Relaxed surfaces of CdZn3Te4 (P-43m)

Miller indices refer to the conventional cell with roughly a = 6.3 Å. A slab's termination, or an adsorbate's site, needn't be the most stable one. Unless it was free, the lattice is the bulk crystal's, which may come from another functional.

A (110) slab (3 Cd, 12 Te and 9 Zn atoms), relaxed in r2SCAN with the first 8 atoms held:
24
Lattice="6.2266 0 0 0 8.8058 0 0 0 25.4727" pbc="T T F"
Cd 0 0 11.593
Te 4.61 2.287 11.593
Zn 0 4.403 11.593
Te 4.61 6.519 11.593
Te 1.617 4.403 13.709
Zn 3.113 2.201 13.794
Zn 3.113 6.604 13.794
Te 1.617 0 13.88
Te 4.473 2.091 7.042
Te 4.473 6.715 7.042
Cd 5.802 4.403 7.698
Zn 5.787 0 7.787
Te 1.648 0 9.321
Zn 3.171 2.206 9.326
Zn 3.171 6.6 9.326
Te 1.655 4.403 9.5
Te 4.664 2.129 15.946
Te 4.664 6.676 15.946
Zn 0.042 0 16.054
Cd 0.117 4.403 16.134
Zn 2.695 2.173 17.636
Zn 2.695 6.633 17.636
Te 1.421 0 18.3
Te 1.66 4.403 18.487

A (100) slab (3 Cd, 12 Te and 9 Zn atoms), relaxed in r2SCAN:
24
Lattice="6.2266 0 0 0 6.2266 0 0 0 33.0599" pbc="T T F"
Zn 3.113 0 8.573
Te 4.737 1.828 8.627
Te 1.49 4.398 8.627
Cd 0 0 10.239
Zn 3.113 3.113 10.346
Te 1.611 1.588 11.927
Te 4.616 4.639 11.927
Zn 3.113 0 13.437
Zn 0 3.113 13.404
Te 4.613 1.626 14.915
Te 1.614 4.601 14.915
Cd 0 0 16.53
Zn 3.113 3.113 16.53
Te 1.626 1.614 18.145
Te 4.601 4.613 18.145
Zn 0 3.113 19.623
Zn 3.113 0 19.655
Te 4.639 1.611 21.133
Te 1.588 4.616 21.133
Zn 3.113 3.113 22.713
Cd 0 0 22.821
Te 1.828 1.49 24.433
Te 4.398 4.737 24.433
Zn 0 3.113 24.487

A (210) slab (4 Cd, 16 Te and 12 Zn atoms), relaxed in r2SCAN with the first 14 atoms held:
32
Lattice="6.2266 0 0 0 13.9232 0 0 0 26.9109" pbc="T T F"
Zn 3.113 5.569 11.367
Zn 0 12.531 11.367
Te 4.61 0.615 12.036
Te 1.617 7.631 12.144
Cd 0 2.785 12.759
Zn 3.113 9.746 12.759
Te 1.617 11.862 13.374
Te 4.61 4.954 13.482
Zn 3.113 0 14.152
Zn 0 6.962 14.152
Te 4.61 8.969 14.821
Te 1.617 2.061 14.929
Zn 3.113 4.177 15.544
Cd 0 11.139 15.544
Te 4.252 2.326 7.785
Cd 6.108 0.547 8.317
Te 4.376 6.262 9.136
Zn 5.645 4.054 9.184
Te 1.746 12.942 9.336
Zn 3.01 1.271 9.969
Cd 5.756 8.243 10.455
Te 1.565 3.49 10.552
Te 4.496 10.642 10.652
Te 4.596 13.335 16.248
Te 1.412 6.139 16.274
Zn 2.617 8.398 16.39
Zn 6.157 1.504 16.939
Te 4.775 3.667 17.62
Zn 2.571 12.554 17.693
Te 1.497 10.25 17.818
Zn 3.045 2.075 18.341
Te 1.295 0.484 19.049

A (310) slab (6 Cd, 24 Te and 18 Zn atoms), relaxed in r2SCAN with the first 24 atoms held:
48
Lattice="6.2266 0 0 0 19.6904 0 0 0 29.1478" pbc="T T F"
Zn 3.113 2.954 12.113
Te 4.61 7.8 12.074
Zn 3.113 12.799 12.113
Te 4.61 17.798 12.151
Te 1.617 4.961 13.021
Zn 0 0 13.097
Cd 0 9.845 13.097
Te 1.617 14.73 13.174
Te 4.61 1.893 14.043
Zn 3.113 6.892 14.082
Te 4.61 11.891 14.12
Zn 3.113 16.737 14.082
Te 1.617 18.744 14.99
Cd 0 3.938 15.066
Te 1.617 8.822 15.143
Zn 0 13.783 15.066
Te 4.61 15.676 16.012
Zn 3.113 0.985 16.051
Te 4.61 5.984 16.089
Zn 3.113 10.83 16.051
Zn 0 7.876 17.035
Te 1.617 12.837 16.959
Cd 0 17.721 17.035
Te 1.617 2.915 17.112
Te 4.354 0.007 8.01
Zn 6.178 18.137 8.507
Te 1.764 16.583 9.037
Cd 5.699 1.81 9.677
Te 4.415 13.79 9.987
Te 4.365 4.128 10.072
Zn 3.062 18.625 10.145
Zn 0.014 12.225 10.478
Te 1.835 10.702 11.058
Cd 6.195 15.702 11.104
Te 1.605 0.922 11.185
Zn 5.777 5.599 11.642
Zn 2.64 5.196 17.534
Te 4.769 0.283 18.043
Te 4.611 9.804 17.978
Zn 3.095 14.79 18.01
Zn 3.115 18.288 18.668
Te 1.297 6.767 19.082
Cd 6.203 11.9 19.061
Te 1.474 16.543 19.198
Zn 2.593 8.937 19.362
Te 4.697 14.078 20.074
Zn 3.094 12.309 20.61
Te 1.485 10.529 21.129
